Relaxed structures: Immm RbO(001) on C2/m MnPS3(001)

5 cells of RbO(001) on 4 of MnPS3(001), with [010] along [1-10]; the film is strained by +1.3% and +0.9% in the plane and −0.6% along its normal. The learned potential PET-MAD placed the film on the substrate, for up to three pairs of terminations. DFT then relaxed up to 6 Å on each side of the interface, with the rest of the substrate held and the rest of the film rigid, and the same atoms of each slab alone.

The interface (24 Mn, 60 O, 24 P, 60 Rb and 72 S atoms), relaxed in r2SCAN+rVV10:
240
Lattice="3.0137 -5.2192 0 18.0821 10.4383 0 0 0 53.76" pbc="T T F"
S 3.032 -3.523 7.049
S 6.046 -1.696 7.049
S 6.046 1.696 7.049
S 12.073 1.696 7.049
S 9.059 3.523 7.049
S 15.087 3.523 7.049
S 15.087 6.915 7.049
S 18.101 8.742 7.049
S 3.108 0 7.057
S 9.135 0 7.057
S 12.149 5.219 7.057
S 18.176 5.219 7.057
P 5.069 0 7.569
P 11.096 0 7.569
P 14.11 5.219 7.569
P 20.137 5.219 7.569
Mn 5.066 -3.475 8.666
Mn 2.052 -1.744 8.666
Mn 8.08 -1.744 8.666
Mn 8.08 1.744 8.666
Mn 14.107 1.744 8.666
Mn 11.093 3.475 8.666
Mn 17.121 3.475 8.666
Mn 17.121 6.963 8.666
P 5.063 0 9.764
P 11.091 0 9.764
P 14.104 5.219 9.764
P 20.132 5.219 9.764
S 4.086 -1.696 10.283
S 0.997 0 10.275
S 7.024 0 10.275
S 4.086 1.696 10.283
S 10.114 1.696 10.283
S 7.1 3.523 10.283
S 13.128 3.523 10.283
S 10.038 5.219 10.275
S 16.066 5.219 10.275
S 13.128 6.915 10.283
S 19.155 6.915 10.283
S 16.141 8.742 10.283
S 5.019 -3.523 13.546
S 2.006 -1.696 13.546
S 8.033 -1.696 13.546
S 8.033 1.696 13.546
S 14.061 1.696 13.546
S 11.047 3.523 13.546
S 17.074 3.523 13.546
S 17.074 6.915 13.546
S 5.095 0 13.554
S 11.123 0 13.554
S 14.136 5.219 13.554
S 20.164 5.219 13.554
P 1.029 0 14.066
P 7.056 0 14.066
P 10.07 5.219 14.066
P 16.097 5.219 14.066
Mn 4.04 -1.744 15.163
Mn 4.04 1.744 15.163
Mn 10.067 1.744 15.163
Mn 7.054 3.475 15.163
Mn 13.081 3.475 15.163
Mn 13.081 6.963 15.163
Mn 19.108 6.963 15.163
Mn 16.095 8.694 15.163
P 1.023 0 16.26
P 7.051 0 16.26
P 10.065 5.219 16.26
P 16.092 5.219 16.26
S 3.06 -3.523 16.78
S 6.074 -1.696 16.78
S 2.985 0 16.772
S 9.012 0 16.772
S 6.074 1.696 16.78
S 12.101 1.696 16.78
S 9.088 3.523 16.78
S 15.115 3.523 16.78
S 12.026 5.219 16.772
S 18.053 5.219 16.772
S 15.115 6.915 16.78
S 18.129 8.742 16.78
S 3.999 -1.705 20.042
S 3.998 1.706 20.046
S 13.038 3.511 20.045
S 13.039 6.924 20.045
S 1.042 0.001 20.054
S 7.076 -0.004 20.065
S 10.029 1.699 20.057
S 7.013 3.511 20.051
S 10.084 5.219 20.059
S 16.111 5.225 20.06
S 19.062 6.93 20.051
S 16.049 8.741 20.054
P 3.015 0 20.542
P 12.058 5.219 20.547
P 9.047 -0.005 20.562
P 18.081 5.227 20.561
Mn 3.011 -3.47 21.625
Mn 6.025 -1.747 21.634
Mn 6.025 1.742 21.632
Mn 12.058 1.74 21.638
Mn 9.042 3.475 21.633
Mn 15.066 3.477 21.624
Mn 15.065 6.966 21.633
Mn 18.079 8.699 21.635
P 3.012 -0.001 22.75
P 9.045 -0.007 22.775
P 12.06 5.217 22.754
P 18.078 5.23 22.775
S 5.036 -3.516 23.269
S 2.032 -1.706 23.275
S 8.053 -1.711 23.285
S 4.983 -0.002 23.267
S 11.016 -0.007 23.288
S 8.058 1.704 23.263
S 14.094 1.706 23.277
S 11.075 3.509 23.269
S 17.086 3.522 23.265
S 14.029 5.211 23.268
S 20.053 5.237 23.264
S 17.089 6.936 23.29
Rb 3.542 0.964 26.339
Rb 7.096 3.103 26.302
Rb 10.681 5.186 26.327
Rb 14.432 7.089 26.288
Rb 18.087 9.145 26.286
O 15.855 8.829 27.933
O 2.124 -0.765 27.989
O 1.362 0.492 27.966
O 5.709 1.375 27.984
O 4.958 2.641 27.999
O 9.288 3.465 27.973
O 8.554 4.74 28.002
O 12.916 5.505 27.974
O 12.213 6.796 27.972
O 16.581 7.552 27.983
Rb 3.278 -2.721 29.469
Rb 6.873 -0.589 29.476
Rb 10.473 1.508 29.474
Rb 14.111 3.565 29.468
Rb 17.752 5.614 29.463
Rb 14.39 7.194 29.648
Rb 18.008 9.267 29.649
Rb 3.537 0.937 29.671
Rb 7.14 3.045 29.671
Rb 10.757 5.122 29.666
O 5.456 -2.293 31.326
O 4.707 -1.006 31.323
O 9.063 -0.191 31.324
O 8.318 1.097 31.335
O 12.681 1.889 31.32
O 11.939 3.181 31.326
O 16.306 3.962 31.324
O 15.565 5.255 31.313
O 19.928 6.042 31.329
O 19.181 7.331 31.31
Rb 3.275 -2.69 33.011
Rb 6.891 -0.602 33.011
Rb 10.508 1.485 33.011
Rb 14.124 3.573 33.011
Rb 17.741 5.661 33.011
Rb 3.576 0.964 33.073
Rb 7.192 3.051 33.073
Rb 10.809 5.139 33.073
Rb 14.425 7.227 33.073
Rb 18.042 9.315 33.073
O 2.158 -0.726 34.785
O 1.385 0.567 34.788
O 5.775 1.362 34.785
O 5.001 2.654 34.788
O 9.391 3.45 34.785
O 8.617 4.742 34.788
O 13.008 5.537 34.785
O 12.234 6.83 34.788
O 16.624 7.625 34.785
O 15.85 8.917 34.788
Rb 3.576 0.964 36.501
Rb 7.193 3.051 36.501
Rb 10.809 5.139 36.501
Rb 14.426 7.227 36.501
Rb 18.042 9.314 36.501
Rb 3.275 -2.69 36.562
Rb 6.891 -0.602 36.562
Rb 10.508 1.486 36.562
Rb 14.124 3.573 36.562
Rb 17.74 5.661 36.562
O 5.473 -2.292 38.275
O 4.7 -0.999 38.278
O 9.09 -0.204 38.275
O 8.316 1.089 38.278
O 12.706 1.884 38.275
O 11.932 3.176 38.278
O 16.323 3.971 38.275
O 15.549 5.264 38.278
O 19.939 6.059 38.275
O 19.165 7.351 38.278
Rb 3.275 -2.69 39.991
Rb 6.891 -0.602 39.991
Rb 10.508 1.485 39.991
Rb 14.124 3.573 39.991
Rb 17.741 5.661 39.991
Rb 3.576 0.964 40.052
Rb 7.192 3.051 40.052
Rb 10.809 5.139 40.052
Rb 14.425 7.227 40.052
Rb 18.042 9.315 40.052
O 2.147 -0.735 41.749
O 5.764 1.353 41.749
O 9.38 3.441 41.749
O 12.997 5.528 41.749
O 16.613 7.616 41.749
O 1.391 0.57 41.755
O 5.008 2.657 41.755
O 8.624 4.745 41.755
O 12.241 6.833 41.755
O 15.857 8.92 41.755
Rb 3.262 -2.693 43.431
Rb 6.878 -0.605 43.431
Rb 10.494 1.482 43.431
Rb 14.111 3.57 43.431
Rb 17.727 5.658 43.431
Rb 3.572 0.961 43.546
Rb 7.188 3.049 43.546
Rb 10.805 5.137 43.546
Rb 14.421 7.225 43.546
Rb 18.038 9.312 43.546
O 5.454 -2.308 45.143
O 9.07 -0.221 45.143
O 12.687 1.867 45.143
O 16.303 3.955 45.143
O 19.919 6.042 45.143
O 4.693 -0.999 45.15
O 8.31 1.089 45.15
O 11.926 3.176 45.15
O 15.543 5.264 45.15
O 19.159 7.352 45.15
Rb 3.271 -2.708 46.717
Rb 6.887 -0.62 46.717
Rb 10.504 1.467 46.717
Rb 14.12 3.555 46.717
Rb 17.737 5.643 46.717

The strained slab of Immm RbO(001) alone (60 O and 60 Rb atoms), relaxed in r2SCAN+rVV10:
120
Lattice="3.0137 -5.2192 0 18.0821 10.4383 0 0 0 33.6" pbc="T T F"
Rb 3.579 0.958 6.654
Rb 7.196 3.046 6.654
Rb 10.812 5.133 6.654
Rb 14.429 7.221 6.654
Rb 18.045 9.309 6.654
O 2.144 -0.731 8.177
O 1.392 0.571 8.172
O 5.76 1.357 8.177
O 5.008 2.659 8.172
O 9.377 3.444 8.177
O 8.625 4.747 8.172
O 12.993 5.532 8.177
O 12.241 6.835 8.172
O 16.609 7.62 8.177
O 15.858 8.922 8.172
Rb 3.281 -2.684 9.758
Rb 6.898 -0.597 9.758
Rb 10.514 1.491 9.758
Rb 14.13 3.579 9.758
Rb 17.747 5.667 9.758
Rb 3.575 0.968 9.933
Rb 7.191 3.055 9.933
Rb 10.807 5.143 9.933
Rb 14.424 7.231 9.933
Rb 18.04 9.318 9.933
O 5.465 -2.286 11.575
O 4.716 -0.988 11.573
O 9.082 -0.199 11.575
O 8.332 1.099 11.573
O 12.698 1.889 11.575
O 11.948 3.187 11.573
O 16.315 3.977 11.575
O 15.565 5.275 11.573
O 19.931 6.064 11.575
O 19.181 7.362 11.573
Rb 3.284 -2.68 13.278
Rb 6.9 -0.592 13.278
Rb 3.585 0.974 13.34
Rb 10.517 1.495 13.278
Rb 7.201 3.061 13.34
Rb 14.133 3.583 13.278
Rb 10.818 5.149 13.34
Rb 17.75 5.671 13.278
Rb 14.434 7.237 13.34
Rb 18.051 9.324 13.34
O 2.167 -0.716 15.052
O 1.393 0.577 15.055
O 5.783 1.372 15.052
O 5.01 2.664 15.055
O 9.4 3.459 15.052
O 8.626 4.752 15.055
O 13.016 5.547 15.052
O 12.243 6.84 15.055
O 16.633 7.635 15.052
O 15.859 8.927 15.055
Rb 3.283 -2.68 16.83
Rb 6.9 -0.592 16.83
Rb 3.585 0.973 16.768
Rb 10.516 1.496 16.83
Rb 7.202 3.061 16.768
Rb 14.133 3.583 16.83
Rb 10.818 5.149 16.768
Rb 17.749 5.671 16.83
Rb 14.434 7.236 16.768
Rb 18.051 9.324 16.768
O 5.482 -2.282 18.542
O 4.708 -0.989 18.545
O 9.098 -0.194 18.542
O 8.325 1.098 18.545
O 12.715 1.894 18.542
O 11.941 3.186 18.545
O 16.331 3.981 18.542
O 15.558 5.274 18.545
O 19.948 6.069 18.542
O 19.174 7.361 18.545
Rb 3.284 -2.68 20.258
Rb 6.9 -0.592 20.258
Rb 3.585 0.974 20.32
Rb 10.517 1.495 20.258
Rb 7.201 3.061 20.32
Rb 14.133 3.583 20.258
Rb 10.818 5.149 20.32
Rb 17.75 5.671 20.258
Rb 14.434 7.237 20.32
Rb 18.051 9.324 20.32
O 2.156 -0.725 22.016
O 1.4 0.579 22.022
O 5.773 1.363 22.016
O 5.017 2.667 22.022
O 9.389 3.451 22.016
O 8.633 4.755 22.022
O 13.006 5.538 22.016
O 12.25 6.842 22.022
O 16.622 7.626 22.016
O 15.866 8.93 22.022
Rb 3.27 -2.683 23.698
Rb 6.887 -0.595 23.698
Rb 10.503 1.492 23.698
Rb 14.12 3.58 23.698
Rb 17.736 5.668 23.698
Rb 3.581 0.971 23.813
Rb 7.197 3.059 23.813
Rb 10.813 5.147 23.813
Rb 14.43 7.234 23.813
Rb 18.046 9.322 23.813
O 5.463 -2.298 25.41
O 4.702 -0.989 25.418
O 9.079 -0.211 25.41
O 8.318 1.099 25.418
O 12.695 1.877 25.41
O 11.935 3.186 25.418
O 16.312 3.965 25.41
O 15.551 5.274 25.418
O 19.928 6.052 25.41
O 19.168 7.362 25.418
Rb 3.28 -2.698 26.984
Rb 6.896 -0.61 26.984
Rb 10.512 1.477 26.984
Rb 14.129 3.565 26.984
Rb 17.745 5.653 26.984
